Relaxed structures: Fm-3m HoAs(100) on I4/mmm Ba2ZnN2(001)

5 cells of HoAs(100) on 5 of Ba2ZnN2(001), with [03-1] along [2-10]; the film is strained by +1.7% and +1.7% in the plane and −0.3% along its normal. The learned potential PET-MAD placed the film on the substrate, for up to three pairs of terminations. DFT then relaxed up to 6 Å on each side of the interface, with the rest of the substrate held and the rest of the film rigid, and the same atoms of each slab alone.

The interface (20 As, 40 Ba, 20 Ho, 40 N and 20 Zn atoms), relaxed in r2SCAN+rVV10:
140
Lattice="4.1458 8.2916 0 -8.2916 4.1458 0 0 0 50.4" pbc="T T F"
Ba -8.281 4.144 7.279
Ba -4.135 4.144 7.279
Ba 0.011 4.144 7.279
Ba -4.135 8.29 7.279
Ba 0.011 8.29 7.279
N -2.063 2.071 7.666
N -6.208 6.216 7.666
N -2.063 6.216 7.666
N 2.083 6.216 7.666
N -2.063 10.362 7.666
Zn -2.07 2.073 9.471
Zn -6.216 6.219 9.471
Zn -2.07 6.219 9.471
Zn 2.076 6.219 9.471
Zn -2.07 10.364 9.471
N -2.077 2.079 11.288
N -6.223 6.224 11.288
N -2.077 6.224 11.288
N 2.069 6.224 11.288
N -2.077 10.37 11.288
Ba -4.148 4.145 11.429
Ba -0.003 4.145 11.429
Ba -4.149 8.291 11.429
Ba -0.003 8.291 11.429
Ba 4.143 8.291 11.429
Ba -2.073 2.073 13.863
Ba -6.219 6.219 13.863
Ba -2.073 6.219 13.863
Ba 2.073 6.219 13.863
Ba -2.073 10.364 13.863
N 0 0 14.045
N -4.146 4.146 14.045
N 0 4.146 14.045
N -4.146 8.291 14.045
N 0 8.291 14.045
Zn 0 0 15.869
Zn -4.146 4.146 15.869
Zn 0 4.146 15.869
Zn -4.146 8.291 15.869
Zn 0 8.291 15.869
N 0 0 17.693
N -4.146 4.146 17.693
N 0 4.146 17.693
N -4.146 8.291 17.693
N 0 8.291 17.693
Ba -2.073 2.073 17.875
Ba -6.219 6.219 17.875
Ba -2.073 6.219 17.875
Ba 2.073 6.219 17.875
Ba -2.073 10.364 17.875
Ba 0 0 20.32
Ba -4.146 4.146 20.32
Ba 0 4.146 20.32
Ba -4.146 8.292 20.32
Ba 0 8.292 20.32
N -2.073 2.073 20.502
N -6.219 6.219 20.502
N -2.073 6.219 20.502
N 2.073 6.219 20.502
N -2.073 10.364 20.502
Zn -2.073 2.073 22.326
Zn -6.219 6.219 22.326
Zn -2.073 6.219 22.326
Zn 2.073 6.219 22.326
Zn -2.073 10.364 22.326
N -2.073 2.073 24.15
N -6.219 6.219 24.15
N -2.073 6.219 24.15
N 2.073 6.219 24.15
N -2.073 10.364 24.15
Ba 0 0 24.332
Ba -4.146 4.146 24.332
Ba 0 4.146 24.332
Ba -4.146 8.291 24.332
Ba 0 8.291 24.332
Ba -2.073 2.116 26.814
Ba -2.071 6.246 26.794
Ba -6.22 6.255 26.811
Ba 2.069 6.255 26.827
Ba -2.068 10.403 26.82
N -4.151 4.076 26.891
N -0.022 4.077 26.895
N -4.149 8.224 26.886
N 0.002 8.21 26.891
N -4.148 12.402 26.976
Zn -4.14 4.327 28.701
Zn 0.021 4.319 28.706
Zn -4.117 8.427 28.696
Zn -0.021 8.459 28.697
Zn -0.015 0.153 28.793
N -4.178 4.755 30.438
N 0.162 4.751 30.436
N -4.055 8.84 30.439
N -0.095 8.946 30.419
N -0.019 0.466 30.581
Ba -2.023 6.488 30.893
Ba -2.18 2.12 31
Ba 2.292 6.311 31.011
Ba -6.325 6.43 30.971
Ba -2.072 10.709 30.953
As 0.559 3.334 34.266
As -5.265 4.163 34.252
As -1.939 6.657 34.329
As 1.383 9.15 34.287
As -4.428 9.978 34.273
Ho 0.131 0.431 34.441
Ho -4.827 7.095 34.548
Ho -2.366 3.773 34.556
Ho 0.94 6.228 34.568
Ho -1.499 9.544 34.566
As 0.134 0.438 37.242
Ho -5.271 4.174 37.249
Ho 0.55 3.324 37.251
As -2.357 3.757 37.28
As 0.963 6.24 37.285
Ho -1.942 6.657 37.273
As -4.84 7.076 37.278
Ho 1.395 9.147 37.255
As -1.521 9.561 37.285
Ho -4.426 9.989 37.252
Ho 0.135 0.44 40.132
As 0.548 3.342 40.103
Ho -2.352 3.756 40.132
As -5.256 4.171 40.103
Ho 0.964 6.244 40.132
As -1.94 6.658 40.103
Ho -4.84 7.073 40.132
As 1.377 9.146 40.103
Ho -1.523 9.56 40.132
As -4.427 9.975 40.103
Ho 0.546 3.343 42.919
Ho -5.258 4.172 42.919
Ho -1.941 6.66 42.919
Ho 1.375 9.147 42.919
Ho -4.429 9.976 42.919
As 0.135 0.441 43.058
As -2.353 3.758 43.058
As 0.964 6.245 43.058
As -4.84 7.074 43.058
As -1.524 9.562 43.058

The strained slab of Fm-3m HoAs(100) alone (20 As and 20 Ho atoms), relaxed in r2SCAN+rVV10:
40
Lattice="4.1458 8.2916 0 -8.2916 4.1458 0 0 0 22.4" pbc="T T F"
As 0.548 3.352 6.855
As -5.256 4.181 6.855
As -1.94 6.669 6.855
As 1.377 9.156 6.855
As -4.427 9.986 6.855
Ho 0.133 0.45 7.018
Ho -2.355 3.767 7.018
Ho 0.962 6.254 7.018
Ho -4.842 7.083 7.018
Ho -1.526 9.571 7.018
As 0.133 0.449 9.802
Ho 0.548 3.351 9.758
As -2.354 3.765 9.802
Ho -5.256 4.18 9.758
As 0.962 6.253 9.802
Ho -1.94 6.667 9.758
As -4.842 7.082 9.802
Ho 1.377 9.155 9.758
As -1.525 9.57 9.802
Ho -4.427 9.984 9.758
As 0.547 3.349 12.633
As -5.257 4.178 12.633
As -1.941 6.665 12.633
As 1.376 9.153 12.633
As -4.428 9.982 12.633
Ho 0.134 0.447 12.662
Ho -2.353 3.763 12.662
Ho 0.963 6.251 12.662
Ho -4.841 7.08 12.662
Ho -1.524 9.568 12.662
Ho 0.545 3.35 15.449
Ho -5.259 4.179 15.449
Ho -1.942 6.667 15.449
Ho 1.374 9.154 15.449
Ho -4.43 9.984 15.449
As 0.133 0.448 15.589
As -2.354 3.765 15.589
As 0.963 6.252 15.589
As -4.841 7.082 15.589
As -1.525 9.569 15.589
